Relaxed surfaces of Nb2O5 (C2/c)

Miller indices refer to the conventional cell with roughly a = 12.7 Å, b = 4.9 Å, c = 5.6 Å, beta = 105.0°. A slab's termination, or an adsorbate's site, needn't be the most stable one. Unless it was free, the lattice is the bulk crystal's, which may come from another functional.

A (111) slab with H2O added as an adsorbate (2 H, 12 Nb and 31 O atoms), relaxed in r2SCAN with the first 14 atoms held:
45
Lattice="6.8494 0 0 -0.4377 7.4073 0 0 0 24.1312" pbc="T T F"
O 2.604 0.722 6.13
O 6.527 0.044 6.245
O 2.655 4.744 6.578
O 0.682 2.924 6.672
O 4.537 2.659 6.844
Nb 2.55 2.519 6.899
Nb 2.422 6.481 7.118
O 5.792 5.028 7.521
Nb 6.016 3.255 7.815
Nb 5.878 7.013 7.882
O 3.911 6.956 8.062
O 1.005 6.433 8.325
O 2.412 2.074 8.593
O 6.666 1.368 8.767
O 0.58 3.865 9.442
O 4.848 3.191 9.541
O 5.805 6.106 10.088
O 2.855 5.521 10.279
Nb 1.055 1.88 10.362
Nb 0.948 5.5 10.355
O 1.476 0.154 10.692
O 4.391 0.711 10.889
O 2.56 2.725 11.231
Nb 4.463 2.715 11.236
Nb 4.309 6.379 11.237
O 6.49 2.139 11.568
O 4.837 4.404 12.129
O 0.607 4.978 12.063
O 2.974 6.233 12.808
O 5.54 6.88 12.871
O 4.39 1.871 13.389
Nb 6.22 4.978 13.632
Nb 6.353 1.219 13.855
O 1.437 1.355 13.892
O 6.429 3.276 14.163
Nb 2.641 5.773 14.495
O 0.718 5.804 14.639
Nb 3.029 1.918 14.726
O 2.574 3.764 14.67
O 4.673 5.257 14.999
O 2.826 7.382 15.359
O 6.019 0.797 15.465
H 4.661 4.47 15.562
O 3.521 2.27 16.566
H 3.079 2.985 17.035

A (111) slab with H2O added as an adsorbate (2 H, 12 Nb and 31 O atoms), relaxed in r2SCAN with the first 14 atoms held:
45
Lattice="6.8494 0 0 -0.4377 7.4073 0 0 0 24.1312" pbc="T T F"
O 2.604 0.722 6.13
O 6.527 0.044 6.245
O 2.655 4.744 6.578
O 0.682 2.924 6.672
O 4.537 2.659 6.844
Nb 2.55 2.519 6.899
Nb 2.422 6.481 7.118
O 5.792 5.028 7.521
Nb 6.016 3.255 7.815
Nb 5.878 7.013 7.882
O 3.911 6.956 8.062
O 1.005 6.433 8.325
O 2.412 2.074 8.593
O 6.666 1.368 8.767
O 4.829 3.208 9.508
O 0.568 3.865 9.47
O 5.762 6.102 10.109
Nb 1.067 1.887 10.344
Nb 0.909 5.502 10.419
O 2.826 5.514 10.413
O 1.463 0.155 10.679
O 4.361 0.677 10.946
O 2.564 2.723 11.236
Nb 4.477 2.736 11.205
Nb 4.312 6.353 11.303
O 6.47 2.133 11.529
O 0.572 5.029 12.119
O 4.834 4.367 12.164
O 5.583 6.868 12.864
O 3.011 6.163 13.084
O 4.404 1.807 13.291
O 1.462 1.271 13.505
Nb 6.36 1.212 13.747
Nb 6.22 4.968 13.804
O 6.462 3.2 14.116
Nb 2.945 1.772 14.448
O 0.855 5.594 14.788
Nb 2.815 5.707 14.789
O 4.732 5.3 14.947
O 2.729 3.509 15.02
O 6.189 0.771 15.395
O 3.206 0.197 15.488
O 3.089 5.529 17.131
H 3.931 5.064 17.218
H 3.274 6.45 17.359

A (111) slab with H2O added as an adsorbate (2 H, 12 Nb and 31 O atoms), relaxed in r2SCAN with the first 14 atoms held:
45
Lattice="6.8494 0 0 -0.4377 7.4073 0 0 0 24.1312" pbc="T T F"
O 2.604 0.722 6.13
O 6.527 0.044 6.245
O 2.655 4.744 6.578
O 0.682 2.924 6.672
O 4.537 2.659 6.844
Nb 2.55 2.519 6.899
Nb 2.422 6.481 7.118
O 5.792 5.028 7.521
Nb 6.016 3.255 7.815
Nb 5.878 7.013 7.882
O 3.911 6.956 8.062
O 1.005 6.433 8.325
O 2.412 2.074 8.593
O 6.666 1.368 8.767
O 4.835 3.198 9.521
O 0.563 3.858 9.468
O 5.776 6.107 10.088
Nb 1.062 1.886 10.345
Nb 0.909 5.498 10.41
O 2.832 5.521 10.354
O 1.465 0.16 10.688
O 4.37 0.694 10.927
O 2.557 2.728 11.228
Nb 4.466 2.734 11.217
Nb 4.303 6.361 11.259
O 6.48 2.124 11.568
O 4.826 4.384 12.145
O 0.556 5.023 12.1
O 2.98 6.196 12.939
O 5.573 6.891 12.851
O 4.388 1.831 13.329
Nb 6.446 1.214 13.724
O 1.517 1.267 13.653
Nb 6.178 4.979 13.792
O 6.45 3.206 14.113
Nb 3.036 1.85 14.581
Nb 2.781 5.743 14.634
O 0.788 5.659 14.729
O 2.59 3.626 14.847
O 4.666 5.263 14.945
O 3.215 0.06 15.447
O 6.174 0.806 15.39
H 5.112 1.709 16.252
O 4.322 2.316 16.335
H 4.643 3.227 16.254

A (111) slab with NH3 added as an adsorbate (3 H, 1 N, 12 Nb and 30 O atoms), relaxed in r2SCAN with the first 14 atoms held:
46
Lattice="6.8494 0 0 -0.4377 7.4073 0 0 0 24.1312" pbc="T T F"
O 2.604 0.722 6.13
O 6.527 0.044 6.245
O 2.655 4.744 6.578
O 0.682 2.924 6.672
O 4.537 2.659 6.844
Nb 2.55 2.519 6.899
Nb 2.422 6.481 7.118
O 5.792 5.028 7.521
Nb 6.016 3.255 7.815
Nb 5.878 7.013 7.882
O 3.911 6.956 8.062
O 1.005 6.433 8.325
O 2.412 2.074 8.593
O 6.666 1.368 8.767
O 4.828 3.212 9.505
O 0.568 3.865 9.471
O 5.762 6.1 10.113
Nb 1.069 1.885 10.342
Nb 0.899 5.501 10.42
O 2.82 5.514 10.405
O 1.464 0.154 10.677
O 4.362 0.678 10.938
O 2.567 2.723 11.236
Nb 4.479 2.737 11.201
Nb 4.297 6.353 11.3
O 6.471 2.135 11.526
O 0.568 5.025 12.123
O 4.832 4.366 12.166
O 5.581 6.864 12.869
O 3.013 6.179 13.065
O 4.417 1.805 13.279
O 1.458 1.257 13.469
Nb 6.364 1.204 13.741
Nb 6.217 4.965 13.803
O 6.462 3.199 14.116
Nb 2.941 1.754 14.414
O 0.853 5.584 14.788
Nb 2.825 5.712 14.782
O 2.713 3.475 15.01
O 4.718 5.296 14.958
O 6.225 0.771 15.396
O 3.208 0.193 15.469
N 2.805 5.43 17.157
H 2.925 4.456 17.405
H 3.566 5.971 17.55
H 1.935 5.767 17.551

A (111) slab with NH3 added as an adsorbate (3 H, 1 N, 12 Nb and 30 O atoms), relaxed in r2SCAN with the first 14 atoms held:
46
Lattice="6.8494 0 0 -0.4377 7.4073 0 0 0 24.1312" pbc="T T F"
O 2.604 0.722 6.13
O 6.527 0.044 6.245
O 2.655 4.744 6.578
O 0.682 2.924 6.672
O 4.537 2.659 6.844
Nb 2.55 2.519 6.899
Nb 2.422 6.481 7.118
O 5.792 5.028 7.521
Nb 6.016 3.255 7.815
Nb 5.878 7.013 7.882
O 3.911 6.956 8.062
O 1.005 6.433 8.325
O 2.412 2.074 8.593
O 6.666 1.368 8.767
O 4.828 3.198 9.523
O 0.565 3.859 9.466
O 5.788 6.1 10.08
O 2.844 5.512 10.332
Nb 1.057 1.884 10.352
Nb 0.924 5.498 10.399
O 1.469 0.156 10.682
O 4.375 0.684 10.938
O 2.552 2.723 11.236
Nb 4.465 2.735 11.22
Nb 4.316 6.35 11.247
O 6.467 2.127 11.559
O 0.578 5.024 12.098
O 4.841 4.372 12.15
O 5.588 6.886 12.845
O 2.991 6.173 12.907
O 4.357 1.8 13.378
O 1.433 1.281 13.589
Nb 6.273 1.224 13.742
Nb 6.243 4.986 13.793
O 6.477 3.217 14.135
Nb 2.852 1.794 14.574
Nb 2.859 5.714 14.605
O 0.857 5.639 14.755
O 2.733 3.63 14.865
O 4.737 5.335 14.921
O 3.316 0.049 15.409
O 6.186 0.789 15.414
H 0.832 1.273 16.399
N 1.704 1.79 16.589
H 1.446 2.723 16.888
H 2.205 1.317 17.331

A (111) slab with NH3 added as an adsorbate (3 H, 1 N, 12 Nb and 30 O atoms), relaxed in r2SCAN with the first 14 atoms held:
46
Lattice="6.8494 0 0 -0.4377 7.4073 0 0 0 24.1312" pbc="T T F"
O 2.604 0.722 6.13
O 6.527 0.044 6.245
O 2.655 4.744 6.578
O 0.682 2.924 6.672
O 4.537 2.659 6.844
Nb 2.55 2.519 6.899
Nb 2.422 6.481 7.118
O 5.792 5.028 7.521
Nb 6.016 3.255 7.815
Nb 5.878 7.013 7.882
O 3.911 6.956 8.062
O 1.005 6.433 8.325
O 2.412 2.074 8.593
O 6.666 1.368 8.767
O 4.829 3.197 9.522
O 0.564 3.858 9.466
O 5.789 6.102 10.079
O 2.843 5.512 10.33
Nb 1.057 1.884 10.352
Nb 0.924 5.498 10.399
O 1.47 0.157 10.682
O 4.373 0.684 10.935
O 2.551 2.724 11.236
Nb 4.465 2.736 11.22
Nb 4.315 6.351 11.246
O 6.467 2.125 11.559
O 4.84 4.373 12.147
O 0.58 5.027 12.099
O 5.587 6.886 12.842
O 2.992 6.172 12.904
O 4.355 1.797 13.374
O 1.432 1.287 13.59
Nb 6.274 1.224 13.74
Nb 6.242 4.989 13.793
O 6.47 3.217 14.128
Nb 2.854 1.795 14.573
Nb 2.86 5.713 14.604
O 0.858 5.637 14.757
O 2.731 3.631 14.869
O 4.738 5.338 14.923
O 3.319 0.048 15.402
O 6.192 0.79 15.411
H 0.823 1.317 16.4
N 1.721 1.784 16.598
H 1.519 2.715 16.939
H 2.203 1.25 17.31

A (111) slab (12 Nb and 30 O atoms), relaxed in r2SCAN with the first 14 atoms held:
42
Lattice="6.8494 0 0 -0.4377 7.4073 0 0 0 24.1312" pbc="T T F"
O 2.604 0.722 6.13
O 6.527 0.044 6.245
O 2.655 4.744 6.578
O 0.682 2.924 6.672
O 4.537 2.659 6.844
Nb 2.55 2.519 6.899
Nb 2.422 6.481 7.118
O 5.792 5.028 7.521
Nb 6.016 3.255 7.815
Nb 5.878 7.013 7.882
O 3.911 6.956 8.062
O 1.005 6.433 8.325
O 2.412 2.074 8.593
O 6.666 1.368 8.767
O 4.829 3.207 9.512
O 0.568 3.866 9.47
O 5.769 6.105 10.094
Nb 1.063 1.886 10.345
Nb 0.918 5.5 10.419
O 2.83 5.515 10.397
O 1.461 0.154 10.685
O 4.365 0.679 10.942
O 2.557 2.725 11.231
Nb 4.47 2.741 11.21
Nb 4.325 6.355 11.283
O 6.47 2.136 11.535
O 0.559 5.033 12.117
O 4.819 4.375 12.158
O 5.573 6.872 12.86
O 2.977 6.171 13.034
O 4.383 1.807 13.301
O 1.476 1.288 13.568
Nb 6.359 1.227 13.747
Nb 6.221 4.985 13.815
O 6.441 3.212 14.108
Nb 2.966 1.762 14.509
Nb 2.838 5.726 14.728
O 0.852 5.582 14.784
O 2.734 3.5 15.047
O 4.706 5.32 14.956
O 6.149 0.786 15.384
O 3.22 0.114 15.498
